Relaxed structures: In0.25Ga0.75As0.75Sb0.25/Al0.5Ga0.5As0.375Sb0.625 on InP(001)

Each layer is strained to the substrate's lattice, and an alloy is one quasirandom cell.

A superlattice of the two layers (Al14As24Ga30In4Sb24), relaxed in r2SCAN:
96
Lattice="8.3226 0 0 0 8.3226 0 0 0 35.6588" pbc="T T T"
Ga 4.288 8.305 0.625
Ga 0.001 4.191 0.846
Ga 4.151 4.177 0.775
Ga 8.192 8.292 0.78
Sb 2.147 8.297 2.129
As 2.105 4.182 2.192
As 6.209 4.185 2.151
As 6.166 8.297 2.193
Ga 6.142 2.114 3.5
Ga 2.188 2.158 3.584
Ga 6.141 6.202 3.579
Ga 2.184 6.159 3.663
Sb 8.298 2.045 4.973
As 4.192 2.196 4.994
As 4.191 6.107 5.088
Sb 8.294 6.291 5.083
In 4.238 0.027 6.469
Ga 8.209 0.056 6.622
Ga 4.19 4.105 6.572
In 0.006 4.118 6.758
Sb 2.011 0.082 8.1
As 6.284 0.104 8.111
As 2.23 4.057 8.123
As 6.116 4.061 8.113
Ga 6.227 2.1 9.575
In 6.234 6.232 9.564
Ga 2.107 2.152 9.663
In 2.098 6.153 9.676
As 4.195 2.087 11.007
As 8.3 2.131 11.007
As 4.203 6.234 11.179
As 8.291 6.205 11.182
Ga 4.236 0.041 12.401
Ga 8.243 0.044 12.417
Ga 4.193 4.121 12.447
Ga 8.297 4.125 12.516
As 6.215 0.029 13.84
As 2.124 4.133 13.831
Sb 2.102 0.026 13.894
As 6.207 4.133 13.86
Ga 6.163 2.087 15.24
Ga 6.161 6.235 15.186
Ga 2.18 2.206 15.345
Ga 2.179 6.116 15.291
As 4.205 2.121 16.743
As 4.206 6.209 16.695
Sb 8.294 6.194 16.718
Sb 8.298 2.13 16.765
Al 4.185 8.31 18.029
Ga 4.248 4.181 18.163
Al 8.31 8.31 18.246
Al 8.198 4.178 18.383
As 6.168 4.172 19.742
Sb 2.148 8.308 19.698
Sb 2.131 4.181 19.758
Sb 6.179 8.313 19.757
Al 6.189 2.207 21.214
Al 6.208 6.115 21.238
Al 2.132 2.052 21.296
Ga 2.126 6.275 21.324
Sb 8.302 2.094 22.778
Sb 8.314 6.23 22.826
Sb 4.182 2.096 22.913
Sb 4.182 6.228 22.911
Al 8.199 0.027 24.395
Ga 0.098 4.138 24.392
Ga 4.051 4.165 24.493
Ga 4.278 8.321 24.47
Sb 2.063 0.012 25.889
As 6.271 0.03 25.92
As 2.04 4.139 25.909
Sb 6.269 4.15 25.883
Ga 1.982 6.14 27.335
Ga 6.329 6.324 27.316
Al 6.249 2.004 27.409
Ga 2.072 2.168 27.403
As 4.168 2.113 28.78
As 8.315 2.092 28.782
Sb 4.165 6.233 28.791
As 8.306 6.228 28.779
Al 0.018 0.001 30.109
Al 4.131 0.125 30.216
Al 8.23 4.156 30.167
Ga 4.251 4.076 30.285
Sb 6.27 0.018 31.726
Sb 2.05 4.144 31.733
As 6.285 4.129 31.68
Sb 2.041 0.02 31.777
Al 6.26 6.103 33.145
Al 6.288 2.207 33.21
Ga 2.069 6.232 33.306
Al 2.035 2.092 33.368
Sb 4.209 2.128 34.815
Sb 4.207 6.191 34.776
Sb 8.28 6.212 34.845
Sb 8.271 2.109 34.938
